Relaxed structures: I4/mcm BaTe2(100) on P63/mmc MoSe2(0001)

2 cells of BaTe2(100) on 14 of MoSe2(0001), with [01-1] along [01-10]; the film is strained by +4.1% and −1.0% in the plane and −1.0% along its normal. The learned potential PET-MAD placed the film on the substrate, for up to three pairs of terminations. DFT then relaxed up to 6 Å on each side of the interface, with the rest of the substrate held and the rest of the film rigid, and the same atoms of each slab alone.

The interface (28 Ba, 56 Mo, 112 Se and 56 Te atoms), relaxed in r2SCAN+rVV10:
252
Lattice="-9.9299 -5.733 0 3.31 -11.466 0 0 0 64" pbc="T T F"
Se -6.615 -13.377 7.417
Se -3.305 -13.377 7.417
Se -8.27 -10.511 7.417
Se -4.96 -10.511 7.417
Se -1.65 -10.511 7.417
Se 1.66 -10.511 7.417
Se -6.615 -7.644 7.417
Se -3.305 -7.644 7.417
Se 0.005 -7.644 7.417
Se -8.27 -4.778 7.417
Se -4.96 -4.778 7.417
Se -1.65 -4.778 7.417
Se -3.305 -1.911 7.417
Se 0.005 -1.911 7.417
Mo -6.617 -15.289 9.072
Mo -4.962 -12.423 9.072
Mo -1.652 -12.423 9.072
Mo -6.617 -9.556 9.072
Mo -3.307 -9.556 9.072
Mo 0.003 -9.556 9.072
Mo -8.272 -6.689 9.072
Mo -4.962 -6.69 9.072
Mo -1.652 -6.69 9.072
Mo 1.658 -6.69 9.072
Mo -6.617 -3.823 9.072
Mo -3.307 -3.823 9.072
Mo 0.003 -3.823 9.072
Mo -1.652 -0.956 9.072
Se -6.617 -13.379 10.721
Se -3.307 -13.379 10.721
Se -8.272 -10.512 10.721
Se -4.963 -10.512 10.721
Se -1.653 -10.512 10.721
Se 1.657 -10.512 10.721
Se -6.617 -7.646 10.721
Se -3.308 -7.646 10.721
Se 0.002 -7.646 10.721
Se -8.273 -4.779 10.721
Se -4.963 -4.779 10.721
Se -1.653 -4.779 10.721
Se -3.308 -1.913 10.721
Se 0.002 -1.913 10.721
Se -6.62 -15.288 14.005
Se -4.965 -12.422 14.005
Se -1.655 -12.422 14.005
Se -6.62 -9.555 14.005
Se -3.31 -9.555 14.005
Se 0 -9.555 14.005
Se -8.275 -6.689 14.005
Se -4.965 -6.689 14.005
Se -1.655 -6.689 14.005
Se 1.655 -6.689 14.005
Se -6.62 -3.822 14.005
Se -3.31 -3.822 14.005
Se 0 -3.822 14.005
Se -1.655 -0.956 14.005
Mo -6.62 -13.377 15.665
Mo -3.31 -13.377 15.665
Mo -8.275 -10.511 15.665
Mo -4.965 -10.511 15.665
Mo -1.655 -10.511 15.665
Mo 1.655 -10.511 15.665
Mo -6.62 -7.644 15.665
Mo -3.31 -7.644 15.665
Mo 0 -7.644 15.665
Mo -8.275 -4.778 15.665
Mo -4.965 -4.778 15.665
Mo -1.655 -4.778 15.665
Mo -3.31 -1.911 15.665
Mo 0 -1.911 15.665
Se -6.62 -15.288 17.324
Se -4.965 -12.422 17.324
Se -1.655 -12.422 17.324
Se -6.62 -9.555 17.324
Se -3.31 -9.555 17.324
Se 0 -9.555 17.324
Se -8.275 -6.689 17.324
Se -4.965 -6.689 17.324
Se -1.655 -6.689 17.324
Se 1.655 -6.689 17.324
Se -6.62 -3.822 17.324
Se -3.31 -3.822 17.324
Se 0 -3.822 17.324
Se -1.655 -0.956 17.324
Se -6.62 -13.377 20.568
Se -3.31 -13.377 20.568
Se -8.275 -10.511 20.568
Se -4.965 -10.511 20.568
Se -1.655 -10.511 20.568
Se 1.655 -10.511 20.568
Se -6.62 -7.644 20.568
Se -3.31 -7.644 20.568
Se 0 -7.644 20.568
Se -8.275 -4.778 20.568
Se -4.965 -4.778 20.568
Se -1.655 -4.778 20.568
Se -3.31 -1.911 20.568
Se 0 -1.911 20.568
Mo -6.62 -15.288 22.228
Mo -4.965 -12.422 22.228
Mo -1.655 -12.422 22.228
Mo -6.62 -9.555 22.228
Mo -3.31 -9.555 22.228
Mo 0 -9.555 22.228
Mo -8.275 -6.689 22.228
Mo -4.965 -6.689 22.228
Mo -1.655 -6.689 22.228
Mo 1.655 -6.689 22.228
Mo -6.62 -3.822 22.228
Mo -3.31 -3.822 22.228
Mo 0 -3.822 22.228
Mo -1.655 -0.956 22.228
Se -6.62 -13.377 23.887
Se -3.31 -13.377 23.887
Se -8.275 -10.511 23.887
Se -4.965 -10.511 23.887
Se -1.655 -10.511 23.887
Se 1.655 -10.511 23.887
Se -6.62 -7.644 23.887
Se -3.31 -7.644 23.887
Se 0 -7.644 23.887
Se -8.275 -4.778 23.887
Se -4.965 -4.778 23.887
Se -1.655 -4.778 23.887
Se -3.31 -1.911 23.887
Se 0 -1.911 23.887
Se -6.591 -15.301 27.102
Se -4.953 -12.42 27.114
Se -1.651 -12.425 27.129
Se -3.291 -9.552 27.129
Se 0 -9.563 27.115
Se -6.605 -9.542 27.121
Se -8.257 -6.691 27.113
Se -1.655 -6.698 27.122
Se 1.653 -6.701 27.105
Se -6.604 -3.825 27.134
Se -3.317 -3.834 27.145
Se 0.008 -3.845 27.09
Se -1.661 -0.978 27.101
Se -4.961 -6.687 27.157
Mo 1.681 -10.528 28.741
Mo 0.005 -1.932 28.742
Mo -6.622 -13.39 28.751
Mo -3.304 -13.376 28.788
Mo -8.261 -10.521 28.757
Mo -4.953 -10.502 28.771
Mo -1.648 -10.521 28.794
Mo -3.292 -7.65 28.796
Mo -6.629 -7.644 28.801
Mo 0.002 -7.647 28.779
Mo -8.26 -4.783 28.786
Mo -4.971 -4.777 28.813
Mo -1.637 -4.789 28.775
Mo -3.308 -1.914 28.785
Se -6.62 -15.293 30.433
Se -4.987 -12.417 30.399
Se -6.614 -9.567 30.447
Se 0.045 -9.578 30.392
Se -8.306 -6.703 30.425
Se 1.665 -6.698 30.43
Se 0.029 -3.833 30.39
Se -1.638 -0.961 30.426
Se -3.317 -15.276 30.463
Se -1.647 -12.429 30.461
Se -3.302 -9.56 30.459
Se -4.959 -6.7 30.467
Se -1.637 -6.69 30.457
Se -3.291 -3.826 30.457
Te -0.571 -8.904 33.319
Te -3.945 -12.374 33.378
Te -6.942 -6.035 33.435
Te -0.663 -3.535 33.61
Ba -7.196 -13.484 34.058
Ba -5.385 -9.155 34.116
Ba 1.077 -11.954 34.185
Ba -3.805 -4.834 34.214
Te -5.66 -16.559 35.086
Te -8.501 -10.359 35.081
Te -2.002 -13.185 35.188
Te -2.337 -7.929 35.231
Te -5.537 -11.668 36.633
Te -2.154 -3.01 36.64
Te 1.109 -9.457 36.687
Te -5.521 -6.628 36.67
Ba -3.837 -14.877 37.729
Ba -2.196 -10.574 37.722
Ba -8.796 -7.71 37.661
Ba -0.514 -6.238 37.741
Te -7.237 -10.885 38.745
Te 2.859 -10.238 38.743
Te -3.761 -7.371 38.743
Te -3.927 -2.286 38.745
Te -3.929 -12.315 40.335
Te -0.453 -8.802 40.333
Te -7.072 -5.936 40.333
Te -0.619 -3.716 40.335
Ba -7.155 -13.428 41.321
Ba 1.118 -11.993 41.325
Ba -5.502 -9.126 41.325
Ba -3.845 -4.829 41.321
Te -2.106 -13.104 42.309
Te -2.272 -8.019 42.312
Te -8.892 -5.152 42.312
Te 1.204 -4.505 42.309
Te -5.418 -11.669 43.9
Te 1.036 -9.449 43.901
Te -5.584 -6.582 43.901
Te -2.107 -3.069 43.9
Ba -3.847 -14.86 44.892
Ba -2.19 -10.562 44.888
Ba -8.81 -7.695 44.888
Ba -0.537 -6.26 44.892
Te -7.237 -10.885 45.879
Te 2.859 -10.238 45.876
Te -3.761 -7.371 45.876
Te -3.927 -2.286 45.879
Te -3.929 -12.315 47.468
Te -0.453 -8.802 47.467
Te -7.072 -5.936 47.467
Te -0.619 -3.716 47.468
Ba -7.155 -13.428 48.455
Ba 1.118 -11.993 48.459
Ba -5.502 -9.126 48.459
Ba -3.845 -4.829 48.455
Te -2.106 -13.104 49.443
Te -2.272 -8.019 49.446
Te -8.892 -5.152 49.446
Te 1.204 -4.505 49.443
Te -5.418 -11.669 51.033
Te 1.036 -9.449 51.035
Te -5.584 -6.582 51.035
Te -2.107 -3.069 51.033
Ba -2.192 -10.564 52.047
Ba -8.812 -7.697 52.047
Ba -3.846 -14.86 52.065
Ba -0.537 -6.261 52.065
Te -7.193 -10.89 53.035
Te 2.821 -10.231 53.028
Te -3.798 -7.365 53.028
Te -3.883 -2.29 53.035
Te -3.859 -12.321 54.744
Te -0.524 -8.796 54.742
Te -7.144 -5.93 54.742
Te -0.549 -3.721 54.744
Ba -7.154 -13.431 55.465
Ba 1.127 -11.994 55.499
Ba -5.493 -9.127 55.499
Ba -3.844 -4.831 55.465
Te -5.695 -16.499 56.611
Te -1.987 -13.22 56.598
Te -2.386 -7.899 56.611
Te 1.322 -4.62 56.598

The strained slab of I4/mcm BaTe2(100) alone (28 Ba and 56 Te atoms), relaxed in r2SCAN+rVV10:
84
Lattice="-9.9299 -5.733 0 3.31 -11.466 0 0 0 38.4" pbc="T T F"
Te -4.034 -12.205 7.492
Te -0.331 -8.932 7.495
Te -6.952 -6.066 7.494
Te -0.724 -3.606 7.492
Ba -7.146 -13.436 8.575
Ba 1.126 -12.003 8.607
Ba -5.495 -9.136 8.607
Ba -3.838 -4.837 8.575
Te -2.159 -13.112 9.351
Te -2.21 -8.026 9.351
Te -8.829 -5.159 9.351
Te 1.151 -4.513 9.351
Te -5.46 -11.666 11.039
Te 1.093 -9.471 11.037
Te -5.528 -6.605 11.038
Te -2.15 -3.068 11.039
Ba -3.84 -14.869 12.028
Ba -2.184 -10.57 12.009
Ba -8.804 -7.704 12.009
Ba -0.529 -6.27 12.027
Te -7.232 -10.894 13.053
Te 2.864 -10.247 13.051
Te -3.756 -7.38 13.051
Te -3.922 -2.295 13.053
Te -3.923 -12.324 14.643
Te -0.447 -8.811 14.641
Te -7.067 -5.945 14.641
Te -0.613 -3.725 14.643
Ba -7.149 -13.437 15.63
Ba 1.124 -12.002 15.633
Ba -5.496 -9.135 15.633
Ba -3.839 -4.838 15.63
Te -2.1 -13.113 16.617
Te -2.267 -8.028 16.62
Te -8.887 -5.161 16.62
Te 1.21 -4.514 16.617
Te -5.412 -11.678 18.208
Te 1.042 -9.458 18.209
Te -5.578 -6.591 18.209
Te -2.102 -3.078 18.208
Ba -3.841 -14.869 19.2
Ba -2.184 -10.571 19.196
Ba -8.804 -7.704 19.196
Ba -0.531 -6.269 19.2
Te -7.232 -10.894 20.187
Te 2.864 -10.247 20.184
Te -3.756 -7.38 20.184
Te -3.922 -2.295 20.187
Te -3.923 -12.324 21.776
Te -0.447 -8.811 21.775
Te -7.067 -5.945 21.775
Te -0.613 -3.725 21.776
Ba -7.149 -13.437 22.763
Ba 1.124 -12.002 22.767
Ba -5.496 -9.135 22.767
Ba -3.839 -4.838 22.763
Te -2.1 -13.113 23.751
Te -2.267 -8.028 23.754
Te -8.887 -5.161 23.754
Te 1.21 -4.514 23.751
Te -5.412 -11.678 25.342
Te 1.042 -9.458 25.343
Te -5.578 -6.591 25.343
Te -2.102 -3.078 25.342
Ba -3.841 -14.869 26.373
Ba -2.187 -10.573 26.355
Ba -8.806 -7.706 26.355
Ba -0.531 -6.27 26.373
Te -7.188 -10.899 27.344
Te 2.827 -10.24 27.336
Te -3.793 -7.374 27.336
Te -3.878 -2.299 27.344
Te -0.519 -8.805 29.05
Te -7.139 -5.939 29.05
Te -3.854 -12.33 29.052
Te -0.544 -3.73 29.052
Ba -7.149 -13.44 29.773
Ba 1.133 -12.003 29.807
Ba -5.487 -9.136 29.807
Ba -3.839 -4.84 29.773
Te -5.69 -16.508 30.919
Te -1.982 -13.229 30.906
Te -2.38 -7.908 30.919
Te 1.328 -4.629 30.906
